Relaxed surfaces of Ba2FeWO6 (Fm-3m)

Miller indices refer to the conventional cell with roughly a = 8.1 Å. A slab's termination, or an adsorbate's site, needn't be the most stable one. Unless it was free, the lattice is the bulk crystal's, which may come from another functional.

A (111) slab (12 Ba, 6 Fe, 36 O and 6 W atoms, net moment 24 μB), relaxed in r2SCAN:
60
Lattice="5.7226 0 0 0 9.9118 0 0 0 29.8173" pbc="T T F"
Fe 0 9.901 8.454
O 1.51 0.882 8.959
O 4.213 0.882 8.959
Ba 0 3.41 9.002
O 0 8.159 9.047
O 2.861 3.213 9.138
Ba 2.861 8.12 9.118
O 1.358 5.831 9.215
O 4.364 5.831 9.215
W 2.861 1.702 10.148
W 0 6.546 10.202
O 2.861 0.039 11.232
O 1.469 2.399 11.281
O 4.253 2.399 11.281
O 0 4.999 11.382
Ba 2.861 4.951 11.368
O 1.363 7.443 11.374
O 4.359 7.443 11.374
Ba 0 9.89 11.5
Fe 2.861 8.245 12.533
Fe 0 3.283 12.562
Ba 2.861 1.663 13.713
Ba 0 6.586 13.739
O 0 1.59 13.766
O 1.493 4.159 13.788
O 4.23 4.159 13.788
O 2.861 6.534 13.799
O 1.37 9.126 13.799
O 4.352 9.126 13.799
W 0 0 14.909
W 2.861 4.956 14.909
O 1.37 0.786 16.018
O 4.352 0.786 16.018
O 2.861 3.378 16.018
O 1.493 5.753 16.03
O 4.23 5.753 16.03
Ba 0 3.326 16.078
Ba 2.861 8.249 16.104
O 0 8.321 16.051
Fe 2.861 1.667 17.285
Fe 0 6.629 17.256
Ba 0 0.022 18.317
O 1.363 2.469 18.444
O 4.359 2.469 18.444
O 0 4.913 18.436
Ba 2.861 4.961 18.45
O 1.469 7.512 18.537
O 4.253 7.512 18.537
O 2.861 9.873 18.585
W 0 3.366 19.615
W 2.861 8.209 19.669
O 1.358 4.081 20.602
O 4.364 4.081 20.602
Ba 2.861 1.792 20.699
O 2.861 6.699 20.68
O 0 1.752 20.77
Ba 0 6.502 20.815
O 1.51 9.03 20.859
O 4.213 9.03 20.859
Fe 0 0.011 21.363

A (111) slab (6 Ba, 3 Fe, 18 O and 3 W atoms, net moment 12 μB), relaxed in r2SCAN with the first 10 atoms held:
30
Lattice="5.7226 0 0 -2.8613 4.9559 0 0 0 28.6492" pbc="T T F"
O 1.486 0.858 12.618
O 4.236 0.858 12.618
O 2.861 3.24 12.618
Ba 0 3.304 12.572
W 2.861 1.652 13.741
Ba 0 0 14.909
O 2.861 0.064 14.863
O 1.486 2.446 14.863
O 4.236 2.446 14.863
Fe 0 3.304 16.077
Ba 0 0 7.879
O -1.36 2.519 8.041
O 1.36 2.519 8.041
O 0 4.874 8.041
W 0 3.304 8.938
Ba 2.861 1.652 10.159
O 0 1.679 10.256
O -1.407 4.116 10.256
O 1.407 4.116 10.256
Fe 0 0 11.275
Ba 2.861 1.652 17.124
O 0 1.604 17.347
O -1.472 4.154 17.347
O 1.472 4.154 17.347
W 0 0 18.443
Ba 0 3.304 19.531
O 1.355 0.783 19.626
O 4.367 0.783 19.626
O 2.861 3.391 19.626
Fe 2.861 1.652 20.213

A (110) slab (8 Ba, 4 Fe, 24 O and 4 W atoms, net moment 16 μB), relaxed in r2SCAN:
40
Lattice="5.7226 0 0 0 8.0929 0 0 0 27.1339" pbc="T T F"
O 1.458 0 8.043
O 4.265 0 8.043
W 2.861 0 9.148
Ba 0 1.886 9.272
O 2.861 2.007 9.311
O 2.861 6.086 9.311
Ba 0 6.207 9.272
Fe 2.861 4.046 9.552
O 1.49 0 10.715
O 4.233 0 10.715
O 1.301 4.046 10.673
O 4.422 4.046 10.673
Fe 0 0 12.107
Ba 2.861 1.97 12.128
O 0 2.115 12.112
W 0 4.046 12.127
O 0 5.977 12.112
Ba 2.861 6.123 12.128
O 1.387 4.046 13.447
O 4.335 4.046 13.447
O 1.474 0 13.687
O 4.248 0 13.687
W 2.861 0 15.007
O 2.861 1.931 15.022
Ba 0 2.077 15.006
Fe 2.861 4.046 15.027
Ba 0 6.016 15.006
O 2.861 6.162 15.022
O 1.372 4.046 16.419
O 4.351 4.046 16.419
O 1.56 0 16.461
O 4.162 0 16.461
Fe 0 0 17.582
O 0 2.039 17.823
O 0 6.054 17.823
Ba 2.861 2.161 17.862
Ba 2.861 5.932 17.862
W 0 4.046 17.986
O 1.404 4.046 19.091
O 4.319 4.046 19.091

A (331) slab (12 Ba, 6 Fe, 36 O and 6 W atoms, net moment 24 μB), relaxed in r2SCAN with the first 21 atoms held:
60
Lattice="5.7226 0 0 2.8613 12.472 0 0 0 27.7599" pbc="T T F"
Fe 5.723 1.313 12.023
O 1.375 5.567 12.433
O 4.348 5.567 12.433
O 2.861 11.739 12.506
Ba 5.723 11.816 12.487
W 2.861 9.846 12.952
Ba 5.723 7.877 13.416
O 2.861 7.954 13.398
O 1.486 1.654 13.47
O 4.236 1.654 13.47
Fe 2.861 5.908 13.88
Ba 5.723 3.939 14.344
O 4.236 10.162 14.29
O 7.209 10.162 14.29
O 2.861 3.862 14.362
W 2.861 1.969 14.808
Ba 0 0 15.272
O 2.861 0.077 15.254
O 4.348 6.249 15.327
O 7.098 6.249 15.327
Fe 5.723 10.503 15.737
O 4.267 0.244 8.023
O 1.435 0.252 8.082
Ba 5.751 2.532 8.716
O 2.858 2.396 8.873
W 2.884 0.591 9.092
Ba 2.867 11.261 9.674
O 1.35 4.976 9.806
O 4.363 4.998 9.804
O 5.71 11.012 9.762
Fe 5.723 9.228 10.391
Ba 2.858 7.037 10.648
O 1.395 0.918 10.681
O 4.198 0.866 10.662
O 5.722 7.267 10.653
W 5.719 5.241 10.982
Ba 2.856 3.247 11.419
O 5.701 3.374 11.504
O 4.19 9.497 11.634
O 7.251 9.497 11.632
Ba 2.845 8.671 16.12
O 1.543 2.304 16.195
O 4.167 2.303 16.2
O 5.71 8.415 16.329
W 5.711 6.535 16.694
Ba 2.851 4.676 17.017
O 5.719 4.563 17.118
O 7.15 10.876 17.147
O 4.181 10.892 17.172
Fe 5.72 2.622 17.337
O 5.701 0.721 18.035
Ba 2.857 0.571 18.065
O 4.336 6.772 18.059
O 7.087 6.784 18.06
W 2.86 11.337 18.652
Fe 2.853 7.511 18.895
O 2.846 9.35 19.024
Ba 5.716 9.405 19.015
O 7.146 11.538 19.715
O 4.238 11.56 19.762

A (100) slab (6 Ba, 3 Fe, 18 O and 3 W atoms, net moment 12 μB), relaxed in r2SCAN:
30
Lattice="5.7226 0 0 0 5.7226 0 0 0 27.9394" pbc="T T F"
O 0 0 7.985
Ba 2.861 0 8.133
W 0 0 9.812
O 1.417 1.352 9.892
O 4.305 1.352 9.892
O 1.417 4.371 9.892
O 4.305 4.371 9.892
Fe 2.861 2.861 10.05
O 0 0 11.854
Ba 0 2.861 11.876
Ba 2.861 0 11.965
O 2.861 2.861 12.05
Fe 0 0 13.97
O 1.486 1.494 13.97
O 4.237 1.494 13.97
W 2.861 2.861 13.97
O 1.486 4.229 13.97
O 4.237 4.229 13.97
O 2.861 2.861 15.89
Ba 2.861 0 15.974
O 0 0 16.086
Ba 0 2.861 16.063
Fe 2.861 2.861 17.89
O 1.417 1.352 18.048
O 4.305 1.352 18.048
O 1.417 4.371 18.048
O 4.305 4.371 18.048
W 0 0 18.127
Ba 2.861 0 19.806
O 0 0 19.955
